Relaxed structures from a DFT study of an adlayer of CH3C on Al-terminated RuAl(100)

They can include metastable forms and reference structures, such as a clean host or a free molecule. Learned potentials proposed many of the starting structures, and made any amorphous part.

A slab (Al48C8H12Ru36), relaxed in rev-vdW-DF2 with the first 48 atoms held:
104
Lattice="10.7907 0 0 -4.1503 9.9606 0 0 0 25" pbc="T T F"
Al 0 0 6
Al 4.15 0.83 6
Al 8.3 1.66 6
Al 1.66 2.49 6
Al 5.81 3.32 6
Al -0.83 4.15 6
Al 3.32 4.98 6
Al 7.471 5.81 6
Al 0.83 6.64 6
Al 4.98 7.471 6
Al -1.66 8.3 6
Al 2.49 9.131 6
Ru 2.075 0.415 7.496
Ru 6.225 1.245 7.496
Ru -0.415 2.075 7.496
Ru 3.735 2.905 7.496
Ru 7.886 3.735 7.496
Ru 1.245 4.565 7.496
Ru 5.395 5.395 7.496
Ru -1.245 6.225 7.496
Ru 2.905 7.056 7.496
Ru 7.055 7.886 7.496
Ru 0.415 8.716 7.496
Ru 4.565 9.546 7.496
Al 0 0 8.993
Al 4.15 0.83 8.993
Al 8.3 1.66 8.993
Al 1.66 2.49 8.993
Al 5.81 3.32 8.993
Al -0.83 4.15 8.993
Al 3.32 4.98 8.993
Al 7.471 5.81 8.993
Al 0.83 6.64 8.993
Al 4.98 7.471 8.993
Al -1.66 8.3 8.993
Al 2.49 9.131 8.993
Ru 2.075 0.415 10.489
Ru 6.225 1.245 10.489
Ru -0.415 2.075 10.489
Ru 3.735 2.905 10.489
Ru 7.886 3.735 10.489
Ru 1.245 4.565 10.489
Ru 5.395 5.395 10.489
Ru -1.245 6.225 10.489
Ru 2.905 7.056 10.489
Ru 7.055 7.886 10.489
Ru 0.415 8.716 10.489
Ru 4.565 9.546 10.489
Al 8.293 1.674 11.947
Al -0.84 4.15 11.926
Al 0.835 6.642 11.937
Al 2.474 9.132 11.932
Al 0.049 0.007 11.987
Al 4.154 0.849 12.001
Al 1.695 2.478 11.99
Al 5.792 3.312 12.005
Al 3.343 4.954 11.995
Al 7.405 5.806 11.966
Al 4.993 7.42 11.961
Al -1.678 8.366 11.964
Ru -0.427 2.12 13.412
Ru 1.237 4.547 13.4
Ru -1.275 6.249 13.381
Ru 4.584 9.537 13.399
Ru 6.297 1.208 13.534
Ru 7.94 3.744 13.516
Ru 2.874 7.054 13.478
Ru 0.428 8.67 13.517
Ru 2.108 0.511 13.62
Ru 5.335 5.319 13.64
Ru 7.035 7.914 13.571
Ru 3.73 2.892 13.841
Al 7.5 5.816 14.741
Al 4.928 7.498 14.749
Al -1.653 8.29 14.736
Al 4.34 0.68 14.814
Al 6.043 3.194 14.825
Al 0.715 6.588 14.843
Al 2.553 9.089 14.762
Al 10.75 0.041 14.922
Al 8.413 1.604 14.873
Al -0.867 4.297 14.887
Al 2.987 5.163 14.936
Al 1.178 2.692 15.115
C 2.723 1.651 15.44
C 4.542 4.264 15.498
C 0.853 4.782 15.816
C -0.642 1.625 15.904
C 3.155 1.187 16.848
H 4.083 0.545 16.945
C 5.028 4.132 16.956
H 5.901 3.456 17.156
C 1.483 4.733 17.239
H 2.359 0.563 17.291
C -0.657 2.167 17.345
H 5.348 5.121 17.329
H 2.301 5.466 17.401
H 3.346 2.031 17.529
H -1.087 3.183 17.453
H 1.891 3.753 17.547
H 4.234 3.776 17.631
H 0.335 2.198 17.831
H 9.509 1.503 17.97
H 0.705 4.987 17.979

A slab (Al48C8H12Ru36), relaxed in rev-vdW-DF2 with the first 48 atoms held:
104
Lattice="10.7907 0 0 -4.1503 9.9606 0 0 0 25" pbc="T T F"
Al 0 0 6
Al 4.15 0.83 6
Al 8.3 1.66 6
Al 1.66 2.49 6
Al 5.81 3.32 6
Al -0.83 4.15 6
Al 3.32 4.98 6
Al 7.471 5.81 6
Al 0.83 6.64 6
Al 4.98 7.471 6
Al -1.66 8.3 6
Al 2.49 9.131 6
Ru 2.075 0.415 7.496
Ru 6.225 1.245 7.496
Ru -0.415 2.075 7.496
Ru 3.735 2.905 7.496
Ru 7.886 3.735 7.496
Ru 1.245 4.565 7.496
Ru 5.395 5.395 7.496
Ru -1.245 6.225 7.496
Ru 2.905 7.056 7.496
Ru 7.055 7.886 7.496
Ru 0.415 8.716 7.496
Ru 4.565 9.546 7.496
Al 0 0 8.993
Al 4.15 0.83 8.993
Al 8.3 1.66 8.993
Al 1.66 2.49 8.993
Al 5.81 3.32 8.993
Al -0.83 4.15 8.993
Al 3.32 4.98 8.993
Al 7.471 5.81 8.993
Al 0.83 6.64 8.993
Al 4.98 7.471 8.993
Al -1.66 8.3 8.993
Al 2.49 9.131 8.993
Ru 2.075 0.415 10.489
Ru 6.225 1.245 10.489
Ru -0.415 2.075 10.489
Ru 3.735 2.905 10.489
Ru 7.886 3.735 10.489
Ru 1.245 4.565 10.489
Ru 5.395 5.395 10.489
Ru -1.245 6.225 10.489
Ru 2.905 7.056 10.489
Ru 7.055 7.886 10.489
Ru 0.415 8.716 10.489
Ru 4.565 9.546 10.489
Al 8.305 1.684 11.949
Al 0.059 0.022 12.003
Al 4.141 0.836 12.007
Al 1.663 2.468 12.003
Al 5.783 3.318 11.978
Al -0.836 4.141 11.958
Al 3.332 4.963 11.973
Al 7.442 5.81 11.966
Al 0.849 6.635 11.952
Al 4.989 7.429 11.956
Al -1.672 8.354 11.975
Al 2.474 9.121 11.958
Ru 6.282 1.258 13.426
Ru 1.261 4.562 13.43
Ru -1.263 6.234 13.411
Ru 4.574 9.52 13.381
Ru -0.462 2.109 13.474
Ru 5.388 5.384 13.521
Ru 0.453 8.677 13.508
Ru 7.908 3.73 13.557
Ru 2.888 7.076 13.557
Ru 7.049 7.919 13.574
Ru 2.118 0.482 13.666
Ru 3.696 2.824 13.732
Al 5.852 3.306 14.776
Al 3.299 5.006 14.768
Al 7.48 5.809 14.775
Al 4.962 7.482 14.781
Al -1.613 8.277 14.755
Al 10.729 0.024 14.93
Al 4.456 0.673 14.945
Al 8.28 1.516 14.949
Al -0.876 4.257 14.936
Al 0.775 6.556 14.861
Al 2.552 9.137 14.947
Al 1.236 2.708 15.07
C 2.754 1.614 15.445
C 6.327 0.898 15.824
C 0.844 4.726 15.808
C 10.064 1.588 15.889
C 3.014 1.183 16.912
H 5.814 2.737 17.029
H 2.657 5.322 17.005
H 3.778 0.381 17.087
C 6.346 1.748 17.105
C 1.7 4.738 17.092
H 2.087 0.768 17.346
C -0.613 2.15 17.313
H 3.335 2.032 17.541
H 7.349 2.005 17.488
H -1.088 3.141 17.462
H 2 3.75 17.484
H 0.418 2.254 17.7
H 5.82 1.227 17.925
H 1.155 5.244 17.908
H 9.67 1.452 18.005

A slab (Al48C8H12Ru36), relaxed in rev-vdW-DF2 with the first 48 atoms held:
104
Lattice="10.7907 0 0 -4.1503 9.9606 0 0 0 25" pbc="T T F"
Al 0 0 6
Al 4.15 0.83 6
Al 8.3 1.66 6
Al 1.66 2.49 6
Al 5.81 3.32 6
Al -0.83 4.15 6
Al 3.32 4.98 6
Al 7.471 5.81 6
Al 0.83 6.64 6
Al 4.98 7.471 6
Al -1.66 8.3 6
Al 2.49 9.131 6
Ru 2.075 0.415 7.496
Ru 6.225 1.245 7.496
Ru -0.415 2.075 7.496
Ru 3.735 2.905 7.496
Ru 7.886 3.735 7.496
Ru 1.245 4.565 7.496
Ru 5.395 5.395 7.496
Ru -1.245 6.225 7.496
Ru 2.905 7.056 7.496
Ru 7.055 7.886 7.496
Ru 0.415 8.716 7.496
Ru 4.565 9.546 7.496
Al 0 0 8.993
Al 4.15 0.83 8.993
Al 8.3 1.66 8.993
Al 1.66 2.49 8.993
Al 5.81 3.32 8.993
Al -0.83 4.15 8.993
Al 3.32 4.98 8.993
Al 7.471 5.81 8.993
Al 0.83 6.64 8.993
Al 4.98 7.471 8.993
Al -1.66 8.3 8.993
Al 2.49 9.131 8.993
Ru 2.075 0.415 10.489
Ru 6.225 1.245 10.489
Ru -0.415 2.075 10.489
Ru 3.735 2.905 10.489
Ru 7.886 3.735 10.489
Ru 1.245 4.565 10.489
Ru 5.395 5.395 10.489
Ru -1.245 6.225 10.489
Ru 2.905 7.056 10.489
Ru 7.055 7.886 10.489
Ru 0.415 8.716 10.489
Ru 4.565 9.546 10.489
Al 0.043 0.019 11.986
Al 4.153 0.829 11.997
Al 8.292 1.69 11.972
Al 1.674 2.476 11.989
Al 5.795 3.287 11.985
Al -0.843 4.152 11.961
Al 3.312 4.957 11.957
Al 7.45 5.813 11.974
Al 0.852 6.633 11.967
Al 4.981 7.453 11.965
Al -1.674 8.351 11.968
Al 2.465 9.12 11.954
Ru -0.438 2.123 13.442
Ru 1.262 4.551 13.433
Ru 5.375 5.38 13.439
Ru -1.28 6.241 13.426
Ru 4.568 9.526 13.405
Ru 6.287 1.233 13.546
Ru 7.034 7.919 13.496
Ru 0.437 8.651 13.531
Ru 2.102 0.482 13.647
Ru 7.898 3.767 13.577
Ru 2.93 7.046 13.561
Ru 3.688 2.841 13.701
Al -1.666 8.266 14.743
Al 4.337 0.682 14.817
Al 5.839 3.336 14.772
Al 3.312 4.995 14.768
Al 2.549 9.109 14.788
Al 10.726 -0.001 14.881
Al 8.37 1.625 14.903
Al -0.887 4.3 14.941
Al 7.421 5.839 14.91
Al 0.775 6.535 14.859
Al 5.001 7.454 14.954
Al 1.186 2.708 15.118
C 2.755 1.7 15.429
C 0.837 4.717 15.826
C 10.105 1.56 15.89
C 6.726 7.41 15.893
C 3.276 1.343 16.843
H 4.207 0.704 16.933
H 2.661 5.26 17.031
H -2.279 8.101 17.047
C 1.671 4.739 17.124
C 7.385 8.075 17.091
C -0.527 2.046 17.34
H -3.714 9.12 17.299
H 2.518 0.77 17.404
H 3.533 2.252 17.414
H -0.927 3.06 17.532
H 1.902 3.752 17.562
H 0.512 2.045 17.722
H 1.145 5.31 17.909
H 9.703 1.36 18.001
H 7.165 7.497 18.008

A slab (Al48C10H15Ru36), relaxed in rev-vdW-DF2 with the first 48 atoms held:
109
Lattice="10.7907 0 0 -4.1503 9.9606 0 0 0 25" pbc="T T F"
Al 0 0 6
Al 4.15 0.83 6
Al 8.3 1.66 6
Al 1.66 2.49 6
Al 5.81 3.32 6
Al -0.83 4.15 6
Al 3.32 4.98 6
Al 7.471 5.81 6
Al 0.83 6.64 6
Al 4.98 7.471 6
Al -1.66 8.3 6
Al 2.49 9.131 6
Ru 2.075 0.415 7.496
Ru 6.225 1.245 7.496
Ru -0.415 2.075 7.496
Ru 3.735 2.905 7.496
Ru 7.886 3.735 7.496
Ru 1.245 4.565 7.496
Ru 5.395 5.395 7.496
Ru -1.245 6.225 7.496
Ru 2.905 7.056 7.496
Ru 7.055 7.886 7.496
Ru 0.415 8.716 7.496
Ru 4.565 9.546 7.496
Al 0 0 8.993
Al 4.15 0.83 8.993
Al 8.3 1.66 8.993
Al 1.66 2.49 8.993
Al 5.81 3.32 8.993
Al -0.83 4.15 8.993
Al 3.32 4.98 8.993
Al 7.471 5.81 8.993
Al 0.83 6.64 8.993
Al 4.98 7.471 8.993
Al -1.66 8.3 8.993
Al 2.49 9.131 8.993
Ru 2.075 0.415 10.489
Ru 6.225 1.245 10.489
Ru -0.415 2.075 10.489
Ru 3.735 2.905 10.489
Ru 7.886 3.735 10.489
Ru 1.245 4.565 10.489
Ru 5.395 5.395 10.489
Ru -1.245 6.225 10.489
Ru 2.905 7.056 10.489
Ru 7.055 7.886 10.489
Ru 0.415 8.716 10.489
Ru 4.565 9.546 10.489
Al 8.32 1.682 11.93
Al -0.84 4.14 11.933
Al 0.842 6.647 11.941
Al 2.475 9.111 11.933
Al 0.067 0.012 11.997
Al 4.132 0.851 12.007
Al 1.682 2.471 12.002
Al 5.788 3.337 11.998
Al 3.341 4.97 11.995
Al 7.407 5.801 11.972
Al 4.994 7.399 11.966
Al -1.679 8.364 11.968
Ru 6.293 1.23 13.367
Ru -0.443 2.106 13.446
Ru 1.231 4.559 13.397
Ru -1.273 6.245 13.383
Ru 4.583 9.523 13.365
Ru 7.926 3.72 13.529
Ru 2.871 7.089 13.528
Ru 0.44 8.705 13.5
Ru 5.342 5.316 13.638
Ru 7.046 7.909 13.59
Ru 2.134 0.513 13.658
Ru 3.733 2.87 13.847
Al -1.617 8.292 14.743
Al 7.499 5.79 14.754
Al 0.729 6.591 14.832
Al 4.936 7.498 14.759
Al 10.742 0.023 14.922
Al 8.341 1.507 14.916
Al 6.054 3.089 14.881
Al -0.881 4.27 14.899
Al 3.042 5.12 14.867
Al 2.55 9.15 14.897
Al 4.483 0.682 14.97
Al 1.209 2.703 15.091
C 2.74 1.603 15.432
C 4.656 4.281 15.508
C 6.351 0.929 15.832
C 0.843 4.751 15.796
C 10.117 1.599 15.883
C 3.011 1.178 16.897
C 4.89 4.514 17.016
H 3.79 0.387 17.073
C 1.491 4.813 17.209
H 2.09 0.744 17.326
C 6.619 1.455 17.272
C -0.616 2.182 17.304
H 7.017 2.489 17.344
H 5.963 4.517 17.297
H 2.237 5.625 17.335
H -1.115 3.166 17.422
H 4.493 5.487 17.367
H 3.312 2.029 17.532
H 1.991 3.887 17.546
H 4.409 3.74 17.638
H 0.401 2.308 17.72
H 7.36 0.824 17.791
H 5.704 1.445 17.889
H 9.654 1.491 17.991
H 0.702 5.024 17.951

A slab (Al48C10H15Ru36), relaxed in rev-vdW-DF2 with the first 48 atoms held:
109
Lattice="10.7907 0 0 -4.1503 9.9606 0 0 0 25" pbc="T T F"
Al 0 0 6
Al 4.15 0.83 6
Al 8.3 1.66 6
Al 1.66 2.49 6
Al 5.81 3.32 6
Al -0.83 4.15 6
Al 3.32 4.98 6
Al 7.471 5.81 6
Al 0.83 6.64 6
Al 4.98 7.471 6
Al -1.66 8.3 6
Al 2.49 9.131 6
Ru 2.075 0.415 7.496
Ru 6.225 1.245 7.496
Ru -0.415 2.075 7.496
Ru 3.735 2.905 7.496
Ru 7.886 3.735 7.496
Ru 1.245 4.565 7.496
Ru 5.395 5.395 7.496
Ru -1.245 6.225 7.496
Ru 2.905 7.056 7.496
Ru 7.055 7.886 7.496
Ru 0.415 8.716 7.496
Ru 4.565 9.546 7.496
Al 0 0 8.993
Al 4.15 0.83 8.993
Al 8.3 1.66 8.993
Al 1.66 2.49 8.993
Al 5.81 3.32 8.993
Al -0.83 4.15 8.993
Al 3.32 4.98 8.993
Al 7.471 5.81 8.993
Al 0.83 6.64 8.993
Al 4.98 7.471 8.993
Al -1.66 8.3 8.993
Al 2.49 9.131 8.993
Ru 2.075 0.415 10.489
Ru 6.225 1.245 10.489
Ru -0.415 2.075 10.489
Ru 3.735 2.905 10.489
Ru 7.886 3.735 10.489
Ru 1.245 4.565 10.489
Ru 5.395 5.395 10.489
Ru -1.245 6.225 10.489
Ru 2.905 7.056 10.489
Ru 7.055 7.886 10.489
Ru 0.415 8.716 10.489
Ru 4.565 9.546 10.489
Al 8.269 1.658 11.938
Al 0.826 6.625 11.924
Al 2.511 9.137 11.933
Al 4.127 0.912 11.99
Al 1.707 2.497 11.981
Al 5.816 3.336 12.005
Al -0.835 4.175 11.955
Al 3.36 4.958 11.991
Al 7.456 5.803 12.009
Al 5.018 7.444 11.996
Al -1.744 8.295 11.991
Al 6.655 9.912 11.955
Ru 0.387 8.737 13.322
Ru -0.409 2.067 13.398
Ru 1.238 4.61 13.417
Ru 2.917 7.033 13.379
Ru 2.062 0.438 13.515
Ru 7.957 3.699 13.528
Ru -1.185 6.264 13.539
Ru 4.534 9.546 13.473
Ru 6.203 1.181 13.555
Ru 3.774 2.983 13.61
Ru 7.011 7.817 13.646
Ru 5.392 5.383 13.832
Al 10.755 0.018 14.724
Al 8.349 1.614 14.762
Al 6.001 3.174 14.817
Al 7.706 5.687 14.825
Al 2.359 9.056 14.825
Al 4.119 0.787 14.93
Al 1.648 2.513 14.873
Al -0.721 4.104 14.879
Al 0.808 6.8 14.87
Al 4.654 7.657 14.936
Al -1.602 8.337 14.906
Al 2.855 5.189 15.1
C 4.371 4.108 15.44
C 6.215 6.771 15.495
C 2.532 7.251 15.805
C 1.011 4.069 15.879
C 2.618 0.044 15.95
C 4.807 3.656 16.852
C 6.719 6.589 16.94
H 5.763 3.058 16.953
H 0.722 0.025 17.127
H 7.585 5.892 17.107
C 1.77 0.429 17.15
C 3.155 7.253 17.233
H 1.654 1.516 17.336
H 4.04 2.986 17.279
C 1.108 4.595 17.32
H 7.069 7.559 17.334
H 3.948 8.015 17.387
H 4.952 4.502 17.542
H 0.674 5.603 17.472
H 5.93 6.223 17.615
H 3.592 6.292 17.559
H 2.133 4.632 17.736
H 0.541 3.914 17.982
H 2.365 7.497 17.963
H 2.214 0.002 18.068

A slab (Al48C10H15Ru36), relaxed in rev-vdW-DF2 with the first 48 atoms held:
109
Lattice="10.7907 0 0 -4.1503 9.9606 0 0 0 25" pbc="T T F"
Al 0 0 6
Al 4.15 0.83 6
Al 8.3 1.66 6
Al 1.66 2.49 6
Al 5.81 3.32 6
Al -0.83 4.15 6
Al 3.32 4.98 6
Al 7.471 5.81 6
Al 0.83 6.64 6
Al 4.98 7.471 6
Al -1.66 8.3 6
Al 2.49 9.131 6
Ru 2.075 0.415 7.496
Ru 6.225 1.245 7.496
Ru -0.415 2.075 7.496
Ru 3.735 2.905 7.496
Ru 7.886 3.735 7.496
Ru 1.245 4.565 7.496
Ru 5.395 5.395 7.496
Ru -1.245 6.225 7.496
Ru 2.905 7.056 7.496
Ru 7.055 7.886 7.496
Ru 0.415 8.716 7.496
Ru 4.565 9.546 7.496
Al 0 0 8.993
Al 4.15 0.83 8.993
Al 8.3 1.66 8.993
Al 1.66 2.49 8.993
Al 5.81 3.32 8.993
Al -0.83 4.15 8.993
Al 3.32 4.98 8.993
Al 7.471 5.81 8.993
Al 0.83 6.64 8.993
Al 4.98 7.471 8.993
Al -1.66 8.3 8.993
Al 2.49 9.131 8.993
Ru 2.075 0.415 10.489
Ru 6.225 1.245 10.489
Ru -0.415 2.075 10.489
Ru 3.735 2.905 10.489
Ru 7.886 3.735 10.489
Ru 1.245 4.565 10.489
Ru 5.395 5.395 10.489
Ru -1.245 6.225 10.489
Ru 2.905 7.056 10.489
Ru 7.055 7.886 10.489
Ru 0.415 8.716 10.489
Ru 4.565 9.546 10.489
Al -0.839 4.147 11.93
Al 0.842 6.625 11.921
Al 2.494 9.139 11.916
Al 0.053 0.001 11.997
Al 4.153 0.862 12.008
Al 8.281 1.669 11.955
Al 1.693 2.49 12.001
Al 5.79 3.304 12.008
Al 3.343 4.945 11.999
Al 7.388 5.803 11.969
Al 5.01 7.417 11.972
Al -1.698 8.376 11.985
Ru -0.439 2.122 13.416
Ru 1.235 4.574 13.403
Ru -1.291 6.263 13.355
Ru 0.45 8.661 13.373
Ru 4.596 9.532 13.397
Ru 7.928 3.736 13.519
Ru 2.881 7.057 13.468
Ru 2.126 0.502 13.605
Ru 6.261 1.18 13.572
Ru 5.328 5.3 13.644
Ru 7.071 7.915 13.629
Ru 3.722 2.868 13.861
Al 4.936 7.483 14.747
Al 2.549 9.068 14.748
Al 6.027 3.177 14.842
Al 7.5 5.801 14.751
Al -0.016 0.042 14.926
Al 4.306 0.514 14.931
Al 8.393 1.593 14.874
Al -0.869 4.32 14.873
Al 0.645 6.66 14.889
Al -1.601 8.297 14.925
Al 2.967 5.188 14.956
Al 1.185 2.702 15.081
C 2.742 1.654 15.424
C 4.514 4.253 15.495
C 0.852 4.784 15.796
C 0.149 8.522 15.813
C -0.661 1.61 15.893
C 3.102 1.372 16.907
C 5.035 4.114 16.942
H 2.042 8.638 17.045
H 4.172 1.136 17.138
H 5.942 3.471 17.112
C 0.933 8.497 17.14
C 1.441 4.814 17.237
H 2.517 0.518 17.289
C -0.642 2.171 17.325
H 5.326 5.107 17.327
H -1.075 3.186 17.43
H 2.286 5.521 17.382
H 2.887 2.237 17.555
H 4.273 3.706 17.622
H 1.8 3.844 17.621
H 0.827 7.542 17.683
H 0.36 2.21 17.79
H 0.611 9.29 17.839
H 0.656 5.144 17.94
H 9.543 1.511 17.972

A slab (Al48C10H15Ru36), relaxed in rev-vdW-DF2 with the first 48 atoms held:
109
Lattice="10.7907 0 0 -4.1503 9.9606 0 0 0 25" pbc="T T F"
Al 0 0 6
Al 4.15 0.83 6
Al 8.3 1.66 6
Al 1.66 2.49 6
Al 5.81 3.32 6
Al -0.83 4.15 6
Al 3.32 4.98 6
Al 7.471 5.81 6
Al 0.83 6.64 6
Al 4.98 7.471 6
Al -1.66 8.3 6
Al 2.49 9.131 6
Ru 2.075 0.415 7.496
Ru 6.225 1.245 7.496
Ru -0.415 2.075 7.496
Ru 3.735 2.905 7.496
Ru 7.886 3.735 7.496
Ru 1.245 4.565 7.496
Ru 5.395 5.395 7.496
Ru -1.245 6.225 7.496
Ru 2.905 7.056 7.496
Ru 7.055 7.886 7.496
Ru 0.415 8.716 7.496
Ru 4.565 9.546 7.496
Al 0 0 8.993
Al 4.15 0.83 8.993
Al 8.3 1.66 8.993
Al 1.66 2.49 8.993
Al 5.81 3.32 8.993
Al -0.83 4.15 8.993
Al 3.32 4.98 8.993
Al 7.471 5.81 8.993
Al 0.83 6.64 8.993
Al 4.98 7.471 8.993
Al -1.66 8.3 8.993
Al 2.49 9.131 8.993
Ru 2.075 0.415 10.489
Ru 6.225 1.245 10.489
Ru -0.415 2.075 10.489
Ru 3.735 2.905 10.489
Ru 7.886 3.735 10.489
Ru 1.245 4.565 10.489
Ru 5.395 5.395 10.489
Ru -1.245 6.225 10.489
Ru 2.905 7.056 10.489
Ru 7.055 7.886 10.489
Ru 0.415 8.716 10.489
Ru 4.565 9.546 10.489
Al 8.331 1.633 11.944
Al 0.811 6.639 11.949
Al 0.029 0.004 11.976
Al 4.149 0.827 12.007
Al 1.683 2.481 11.993
Al 5.722 3.312 11.994
Al -0.822 4.153 11.96
Al 3.322 4.948 11.985
Al 7.454 5.824 11.971
Al 4.985 7.471 11.964
Al -1.634 8.34 11.983
Al 2.491 9.156 11.96
Ru 7.845 3.715 13.353
Ru 1.2 4.584 13.431
Ru 2.911 7.061 13.447
Ru 7.075 7.893 13.44
Ru 4.577 9.573 13.45
Ru -0.361 2.05 13.458
Ru 5.362 5.404 13.512
Ru 0.442 8.676 13.535
Ru 6.317 1.308 13.599
Ru 3.676 2.852 13.63
Ru -1.273 6.216 13.556
Ru 2.076 0.478 13.756
Al 4.375 0.713 14.82
Al -0.99 4.162 14.848
Al 0.891 6.582 14.806
Al 5.007 7.474 14.847
Al -1.671 8.269 14.788
Al 2.577 9.093 14.766
Al 8.419 1.706 14.895
Al 5.819 3.368 14.94
Al 3.314 4.996 14.896
Al 7.444 5.786 14.9
Al 6.56 9.9 14.958
Al 1.278 2.878 15.214
C 2.819 1.771 15.385
C 1.61 4.769 15.833
C 4.947 9.183 15.83
C -0.795 2.494 15.871
C 5.966 5.038 15.966
C 3.328 1.466 16.817
H 4.275 0.851 16.934
C 0.943 5.456 17.037
H 0.805 6.579 16.997
H 3.016 9.077 16.984
C 4.069 9.49 17.033
H 8.082 0.606 17.27
C -0.339 2.104 17.291
H -0.067 5.071 17.279
C 5.32 5.512 17.265
H 2.578 0.897 17.393
H -0.199 1.016 17.444
H 3.558 2.405 17.35
H 4.276 5.169 17.421
H 5.317 6.611 17.409
H 0.6 2.592 17.628
H 1.58 5.324 17.929
H 4.484 9.016 17.943
H 9.681 2.419 18.017
H 5.903 5.096 18.108

A slab (Al48C12H18Ru36), relaxed in rev-vdW-DF2 with the first 48 atoms held:
114
Lattice="10.7907 0 0 -4.1503 9.9606 0 0 0 25" pbc="T T F"
Al 0 0 6
Al 4.15 0.83 6
Al 8.3 1.66 6
Al 1.66 2.49 6
Al 5.81 3.32 6
Al -0.83 4.15 6
Al 3.32 4.98 6
Al 7.471 5.81 6
Al 0.83 6.64 6
Al 4.98 7.471 6
Al -1.66 8.3 6
Al 2.49 9.131 6
Ru 2.075 0.415 7.496
Ru 6.225 1.245 7.496
Ru -0.415 2.075 7.496
Ru 3.735 2.905 7.496
Ru 7.886 3.735 7.496
Ru 1.245 4.565 7.496
Ru 5.395 5.395 7.496
Ru -1.245 6.225 7.496
Ru 2.905 7.056 7.496
Ru 7.055 7.886 7.496
Ru 0.415 8.716 7.496
Ru 4.565 9.546 7.496
Al 0 0 8.993
Al 4.15 0.83 8.993
Al 8.3 1.66 8.993
Al 1.66 2.49 8.993
Al 5.81 3.32 8.993
Al -0.83 4.15 8.993
Al 3.32 4.98 8.993
Al 7.471 5.81 8.993
Al 0.83 6.64 8.993
Al 4.98 7.471 8.993
Al -1.66 8.3 8.993
Al 2.49 9.131 8.993
Ru 2.075 0.415 10.489
Ru 6.225 1.245 10.489
Ru -0.415 2.075 10.489
Ru 3.735 2.905 10.489
Ru 7.886 3.735 10.489
Ru 1.245 4.565 10.489
Ru 5.395 5.395 10.489
Ru -1.245 6.225 10.489
Ru 2.905 7.056 10.489
Ru 7.055 7.886 10.489
Ru 0.415 8.716 10.489
Ru 4.565 9.546 10.489
Al 8.277 1.655 11.934
Al -0.835 4.174 11.934
Al 0.845 6.633 11.927
Al 2.503 9.12 11.927
Al 4.108 0.917 11.995
Al 1.705 2.494 11.977
Al 5.814 3.342 12.004
Al 3.357 4.959 11.984
Al 7.451 5.799 12.004
Al 5.014 7.445 11.985
Al -1.757 8.306 11.995
Al 6.654 9.918 11.977
Ru 0.374 8.743 13.319
Ru -0.405 2.068 13.398
Ru 1.231 4.615 13.403
Ru 2.962 7.018 13.423
Ru 4.514 9.54 13.403
Ru 6.202 1.177 13.531
Ru 7.959 3.686 13.531
Ru -1.191 6.273 13.531
Ru 2.033 0.443 13.553
Ru 3.77 3.001 13.625
Ru 6.981 7.817 13.625
Ru 5.381 5.405 13.865
Al 8.386 1.563 14.775
Al 6.022 3.146 14.814
Al -0.707 4.109 14.775
Al 7.713 5.682 14.814
Al 0.821 6.806 14.83
Al 2.333 9.076 14.83
Al 10.749 0.006 14.882
Al 4.128 0.795 14.911
Al 1.638 2.526 14.882
Al -1.636 8.335 14.911
Al 2.848 5.163 15.167
Al 4.629 7.837 15.168
C 4.431 4.129 15.412
C 6.194 6.773 15.411
C 1.201 4.193 15.832
C 2.512 7.318 15.829
C 4.893 9.73 15.832
C 2.676 0.014 15.987
C 6.741 6.61 16.849
C 4.791 3.687 16.85
H 5.717 3.054 16.992
H 7.682 6 16.99
C 8.363 0.392 17.068
H 8.252 1.512 17.086
H -0.703 4.251 17.097
C 0.371 4.584 17.072
H 7.341 0.012 17.271
C 1.989 0.472 17.268
H 3.977 3.063 17.258
H 0.325 5.674 17.27
C 2.93 7.038 17.302
H 7.003 7.602 17.257
H 0.954 0.096 17.407
H 1.937 1.572 17.406
H 4.941 4.54 17.531
H 6.013 6.143 17.53
H 2.947 5.966 17.585
H 3.921 7.444 17.589
H 8.978 0.181 17.961
H 0.811 4.105 17.965
H 2.2 7.518 17.977
H 2.569 0.086 18.127
